Relaxed structures from a DFT study of an ordered monolayer of the thiol C2H6S (R-SH → RS* + H*, R = ethyl, H* on a surface anion) on bare monoclinic HfO2(-111)

They can include metastable forms, forms that only their symmetry keeps from distorting, and reference structures, such as a clean host or a free molecule. Many lattices were held, and may come from another functional. Learned potentials proposed many of the starting structures, and made any amorphous part.

A slab (4 C, 12 H, 12 Hf, 24 O and 2 S atoms), relaxed in rev-vdW-DF2 with the first 12 atoms held:
54
Lattice="6.2653 3.6776 0 -5.6051 3.6776 0 0 0 30" pbc="T T F"
O -3.946 3.174 1
O 4.985 4.093 1.448
O -1.22 4.177 1.553
Hf -2.428 2.306 1.904
O 2.559 4.306 1.949
O 1.771 1.988 2.135
Hf 3.791 2.556 2.16
Hf 0.645 3.773 2.445
Hf -5.026 3.994 2.425
O 0.221 5.776 2.943
O -0.571 2.208 3.154
O -3.358 3.061 3.492
O 3.724 2.883 4.13
O 1.028 3.84 4.502
O 0.234 0.272 4.731
Hf -0.115 5.702 5.039
Hf -0.284 2.246 5.301
O -1.379 4.1 5.265
O -2.228 1.674 5.536
Hf -3.342 3.491 5.491
Hf 2.761 3.788 5.747
O 1.793 1.812 6.062
O 1.62 5.606 6.268
O 4.519 2.942 6.604
O -0.263 2.59 7.343
O -3.028 3.532 7.666
O 2.414 3.672 7.838
Hf 1.469 1.691 8.208
Hf 2.019 5.63 8.498
Hf 4.491 3.216 8.569
O 0.028 5.073 8.64
O -5.359 3.771 8.652
Hf -1.256 3.495 8.908
O -2.229 1.528 9.137
O -2.361 5.377 9.277
O 0.488 2.61 9.846
H 0.983 3.259 10.408
S 1.851 5.403 11.092
H -0.481 6.071 11.089
H -0.027 0.109 11.285
H -3.052 3.203 11.38
S -1.812 3.857 11.593
C 0.427 6.432 11.611
H -1.497 1.545 12.083
H -0.072 2.518 12.525
C -1.17 2.465 12.587
C 0.2 6.361 13.116
H 4.879 3.211 13.396
H 0.106 5.317 13.45
H 1.042 6.82 13.66
C -1.666 2.529 14.026
H -2.762 2.427 14.065
H -1.393 3.483 14.502
H -1.225 1.712 14.619

A slab (4 C, 12 H, 12 Hf, 24 O and 2 S atoms), relaxed in rev-vdW-DF2 with the first 12 atoms held:
54
Lattice="6.2653 3.6776 0 -5.6051 3.6776 0 0 0 30" pbc="T T F"
O -3.946 3.174 1
O 4.985 4.093 1.448
O -1.22 4.177 1.553
Hf -2.428 2.306 1.904
O 2.559 4.306 1.949
O 1.771 1.988 2.135
Hf 3.791 2.556 2.16
Hf 0.645 3.773 2.445
Hf -5.026 3.994 2.425
O 0.221 5.776 2.943
O -0.571 2.208 3.154
O -3.358 3.061 3.492
O 3.725 2.888 4.13
O 1.029 3.84 4.502
O 0.235 0.274 4.733
Hf -0.113 5.702 5.039
Hf -0.282 2.249 5.299
O -1.381 4.102 5.255
O -2.224 1.675 5.54
Hf -3.341 3.491 5.49
Hf 2.763 3.791 5.747
O 1.791 1.814 6.063
O 1.622 5.603 6.266
O 4.515 2.935 6.605
O -0.259 2.621 7.34
O -3.015 3.533 7.662
O 2.427 3.674 7.847
Hf 1.486 1.696 8.201
Hf 2.024 5.638 8.508
Hf 4.496 3.213 8.57
O -5.359 3.782 8.612
O 0.034 5.08 8.643
Hf -1.252 3.499 8.904
O -2.217 1.535 9.149
O -2.347 5.359 9.289
O 0.499 2.616 9.821
H 0.982 3.25 10.409
H 5.953 3.689 11.037
S 1.829 5.456 11.075
H -0.554 5.816 11.206
H -2.435 2.429 11.56
C 0.322 6.391 11.558
H 1.603 1.221 11.69
H 2.892 2.424 11.881
S -1.386 3.282 11.856
C 2.308 1.657 12.411
C -2.406 4.272 13.027
C 0.228 6.617 13.063
H 1.723 2.164 13.198
H 4.872 3.415 13.318
H -5.235 3.604 13.411
H -2.995 3.525 13.583
H 0.313 5.666 13.612
H -1.686 4.71 13.732

A slab (2 C, 6 H, 12 Hf, 24 O and 1 S atoms), relaxed in rev-vdW-DF2 with the first 12 atoms held:
45
Lattice="6.2653 3.6776 0 -5.6051 3.6776 0 0 0 30" pbc="T T F"
O -3.946 3.174 1
O 4.985 4.093 1.448
O -1.22 4.177 1.553
Hf -2.428 2.306 1.904
O 2.559 4.306 1.949
O 1.771 1.988 2.135
Hf 3.791 2.556 2.16
Hf 0.645 3.773 2.445
Hf -5.026 3.994 2.425
O 0.221 5.776 2.943
O -0.571 2.208 3.154
O -3.358 3.061 3.492
O 3.731 2.902 4.131
O 1.038 3.856 4.505
O 0.227 0.275 4.742
Hf -0.108 5.701 5.029
O -1.39 4.1 5.193
Hf -0.292 2.265 5.311
Hf -3.343 3.509 5.486
O -2.22 1.672 5.577
Hf 2.761 3.786 5.757
O 1.769 1.829 6.056
O 1.626 5.613 6.288
O 4.485 2.841 6.613
O -0.231 2.753 7.339
O -2.985 3.6 7.614
O 2.404 3.683 7.851
Hf 1.479 1.739 8.199
O -5.359 3.805 8.45
Hf 2.058 5.689 8.467
Hf 4.527 3.204 8.554
O -2.136 1.498 8.908
Hf -1.311 3.514 8.932
O 0.132 5.114 8.955
O -2.342 5.397 9.295
O 0.392 2.563 9.886
H 0.899 3.122 10.504
S -3.246 2.74 10.813
H -0.493 0.397 10.923
H 1.703 1.253 11.602
C 6.191 3.699 11.871
C -4.169 3.904 11.893
H 0.321 6.315 11.994
H -0.559 0.598 12.676
H -3.773 3.732 12.906

A slab (2 C, 6 H, 12 Hf, 24 O and 1 S atoms), relaxed in rev-vdW-DF2 with the first 12 atoms held:
45
Lattice="6.2653 3.6776 0 -5.6051 3.6776 0 0 0 30" pbc="T T F"
O -3.946 3.174 1
O 4.985 4.093 1.448
O -1.22 4.177 1.553
Hf -2.428 2.306 1.904
O 2.559 4.306 1.949
O 1.771 1.988 2.135
Hf 3.791 2.556 2.16
Hf 0.645 3.773 2.445
Hf -5.026 3.994 2.425
O 0.221 5.776 2.943
O -0.571 2.208 3.154
O -3.358 3.061 3.492
O 3.73 2.902 4.131
O 1.038 3.854 4.504
O 0.228 0.275 4.741
Hf -0.107 5.7 5.028
O -1.389 4.101 5.199
Hf -0.291 2.264 5.311
Hf -3.343 3.507 5.487
O -2.22 1.672 5.576
Hf 2.761 3.787 5.756
O 1.769 1.828 6.059
O 1.625 5.613 6.286
O 4.491 2.85 6.609
O -0.232 2.748 7.343
O -2.988 3.595 7.617
O 2.406 3.681 7.85
Hf 1.481 1.737 8.203
Hf 4.531 3.203 8.549
O -5.354 3.801 8.487
Hf 2.061 5.681 8.477
O -2.13 1.495 8.915
Hf -1.31 3.509 8.932
O 0.128 5.112 8.949
O -2.341 5.396 9.288
O 0.393 2.565 9.885
H 0.895 3.064 10.556
S -3.279 2.722 10.822
H 0.533 0.647 11.173
H 2.668 1.874 11.79
C -4.312 3.866 11.821
C 2.124 1.256 12.523
H -4.831 3.233 12.56
H 1.478 1.913 13.129
H -2.736 4.48 13.194

A slab (2 C, 6 H, 12 Hf, 24 O and 1 S atoms), relaxed in rev-vdW-DF2 with the first 12 atoms held:
45
Lattice="6.2653 3.6776 0 -5.6051 3.6776 0 0 0 30" pbc="T T F"
O -3.946 3.174 1
O 4.985 4.093 1.448
O -1.22 4.177 1.553
Hf -2.428 2.306 1.904
O 2.559 4.306 1.949
O 1.771 1.988 2.135
Hf 3.791 2.556 2.16
Hf 0.645 3.773 2.445
Hf -5.026 3.994 2.425
O 0.221 5.776 2.943
O -0.571 2.208 3.154
O -3.358 3.061 3.492
O 3.731 2.901 4.128
O 1.037 3.855 4.504
O 0.228 0.275 4.74
Hf -0.107 5.702 5.027
O -1.39 4.1 5.196
Hf -0.291 2.265 5.311
Hf -3.343 3.508 5.489
O -2.219 1.674 5.577
Hf 2.76 3.789 5.752
O 1.768 1.827 6.056
O 1.626 5.615 6.292
O 4.486 2.85 6.598
O -0.23 2.761 7.345
O -2.982 3.583 7.627
O 2.401 3.686 7.835
Hf 1.48 1.745 8.197
O -5.357 3.798 8.429
Hf 4.533 3.203 8.537
Hf 2.063 5.682 8.476
Hf -1.305 3.511 8.941
O -2.163 1.471 8.971
O 0.146 5.104 8.951
O -2.328 5.398 9.244
O 0.382 2.531 9.891
H 0.358 1.908 10.644
S -3.365 3.201 10.827
H 1.594 4.148 11.322
H 4.026 4.815 11.386
C 3.266 5.429 11.897
C 2.03 4.602 12.226
H 1.253 5.225 12.697
H -2.544 2.159 12.813
H 2.287 3.786 12.921
